Relaxed structures: P-3m1 Ni2In3(01-11) on Fm-3m Au(100)

3 cells of Ni2In3(01-11) on 10 of Au(100), with [1-101] along [01-2]; the film is strained by +0.2% and −1.0% in the plane and +0.5% along its normal. The learned potential PET-MAD placed the film on the substrate, for up to three pairs of terminations. DFT then relaxed up to 6 Å on each side of the interface, with the rest of the substrate held and the rest of the film rigid, and the same atoms of each slab alone.

The interface (60 Au, 36 In and 24 Ni atoms), relaxed in r2SCAN+rVV10:
120
Lattice="2.9074 8.722 0 -8.722 2.9074 0 0 0 38.4" pbc="T T F"
Au -1.451 1.448 7.603
Au -7.266 4.355 7.603
Au -4.358 4.355 7.603
Au -1.451 4.355 7.603
Au -7.266 7.262 7.603
Au -4.358 7.262 7.603
Au -1.451 7.262 7.603
Au 1.456 7.262 7.603
Au -4.358 10.17 7.603
Au -1.451 10.17 7.603
Au -5.814 2.9 9.64
Au -2.906 2.9 9.64
Au 0.001 2.9 9.64
Au -5.814 5.807 9.64
Au -2.906 5.807 9.64
Au 0.001 5.807 9.64
Au -5.814 8.715 9.64
Au -2.906 8.715 9.64
Au 0.001 8.715 9.64
Au -5.814 11.622 9.64
Au -4.354 1.457 11.708
Au -1.447 1.457 11.708
Au -7.262 4.364 11.708
Au -4.354 4.364 11.708
Au -1.447 4.364 11.708
Au -7.262 7.271 11.708
Au -4.354 7.271 11.708
Au -1.447 7.271 11.708
Au 1.46 7.271 11.708
Au -4.354 10.179 11.708
Au -8.712 2.916 13.731
Au -5.756 5.841 13.743
Au -5.738 2.889 13.773
Au -2.901 2.881 13.827
Au 0.018 2.97 13.758
Au -2.89 5.789 13.825
Au -0.039 5.84 13.802
Au -5.834 8.73 13.759
Au -2.889 8.717 13.796
Au -0.038 8.763 13.802
Au -7.145 4.442 15.696
Au -4.355 10.22 15.72
Au -1.316 1.394 15.816
Au -4.386 7.276 15.836
Au 1.34 7.353 15.818
Au -1.51 4.253 15.876
Au -7.185 7.34 15.878
Au -1.495 7.364 15.926
Au -4.33 4.208 15.974
Au -1.419 10.156 16.166
Au -0.103 5.648 17.826
Au -2.978 5.903 17.848
Au 0.182 2.927 17.913
Au -8.086 3.082 17.855
Au -5.781 5.617 17.959
Au -3.328 8.925 17.956
Au -6.146 9.178 17.979
Au -2.487 1.93 18.215
Au -5.273 2.8 18.624
Au -0.767 8.098 18.692
In -3.057 4.026 19.847
In -4.981 7.541 19.786
In 1.71 8.681 19.839
Ni -4.634 10.347 20.031
Ni -0.773 2.615 20.244
Ni -2.515 6.584 20.3
In -7.125 4.316 20.36
In -0.325 5.18 20.542
In -2.408 9.164 20.684
Ni -5.088 2.96 21.317
Ni -6.975 6.718 21.346
Ni -0.242 7.724 21.307
In -6.492 9.36 21.648
In -2.682 1.718 21.723
In -4.534 5.572 21.798
In -4.133 10.703 22.71
In -0.191 2.881 22.779
In -2.093 6.805 22.862
Ni -6.515 4.595 23.14
Ni 0.317 5.585 23.173
Ni -1.634 9.476 23.216
In -4.35 3.276 23.809
In -6.258 7.136 23.805
In 0.569 8.131 23.757
Ni -2.121 1.957 24.416
Ni -4.037 5.836 24.437
Ni -5.992 9.699 24.392
In -8.391 3.652 24.747
In -1.597 4.605 24.74
In -3.565 8.541 24.731
In -5.961 4.874 25.9
In 0.823 5.843 25.9
In -1.115 9.72 25.9
Ni -3.525 3.668 26.244
Ni -5.463 7.545 26.244
Ni 1.321 8.514 26.244
In -1.349 2.334 26.872
In -3.287 6.21 26.872
In -5.225 10.087 26.872
Ni -7.865 3.921 27.442
Ni -1.081 4.891 27.442
Ni -3.019 8.767 27.442
In -5.459 2.702 27.807
In -7.397 6.578 27.807
In -0.613 7.547 27.807
In -2.964 3.947 28.958
In -4.902 7.824 28.958
In 1.882 8.793 28.958
Ni -0.542 2.737 29.356
Ni -2.48 6.613 29.356
Ni -4.418 10.49 29.356
In -7.226 4.24 30.183
In -0.442 5.209 30.183
In -2.381 9.086 30.183
Ni -4.951 2.956 30.325
Ni -6.889 6.833 30.325
Ni -0.106 7.802 30.325
In -2.643 1.685 30.814
In -4.581 5.562 30.814
In -6.519 9.438 30.814

The strained slab of P-3m1 Ni2In3(01-11) alone (36 In and 24 Ni atoms), relaxed in r2SCAN+rVV10:
60
Lattice="2.9074 8.722 0 -8.722 2.9074 0 0 0 24" pbc="T T F"
In -2.942 3.968 6.554
In -4.881 7.845 6.554
In 1.903 8.814 6.554
Ni -0.619 2.708 6.988
Ni -2.557 6.584 6.988
Ni -4.495 10.46 6.988
In -7.082 4.321 7.141
In -0.299 5.291 7.141
In -2.237 9.167 7.141
Ni -5.047 2.916 7.972
Ni -6.985 6.793 7.972
Ni -0.201 7.762 7.972
In -2.636 1.699 8.35
In -4.574 5.575 8.35
In -6.512 9.452 8.35
In -0.141 2.948 9.501
In -2.079 6.825 9.501
In -4.017 10.701 9.501
Ni -6.446 4.641 9.876
Ni 0.337 5.61 9.876
Ni -1.601 9.486 9.876
In -4.257 3.312 10.438
In -6.195 7.189 10.438
In 0.588 8.158 10.438
Ni -2.079 1.979 11.086
Ni -4.017 5.855 11.086
Ni -5.955 9.732 11.086
In -8.359 3.685 11.432
In -1.575 4.654 11.432
In -3.514 8.531 11.432
In -5.925 4.904 12.575
In 0.859 5.873 12.575
In -1.079 9.749 12.575
Ni -3.489 3.698 12.919
Ni -5.427 7.574 12.919
Ni 1.357 8.543 12.919
In -1.313 2.363 13.547
In -3.251 6.24 13.547
In -5.189 10.116 13.547
Ni -7.829 3.951 14.117
Ni -1.045 4.92 14.117
Ni -2.984 8.797 14.117
In -5.423 2.731 14.482
In -7.361 6.608 14.482
In -0.578 7.577 14.482
In -2.928 3.977 15.633
In -4.866 7.853 15.633
In 1.918 8.822 15.633
Ni -0.506 2.766 16.031
Ni -2.444 6.643 16.031
Ni -4.383 10.519 16.031
In -7.191 4.27 16.858
In -0.407 5.239 16.858
In -2.345 9.115 16.858
Ni -4.916 2.986 17
Ni -6.854 6.862 17
Ni -0.07 7.831 17
In -2.607 1.715 17.489
In -4.545 5.592 17.489
In -6.484 9.468 17.489
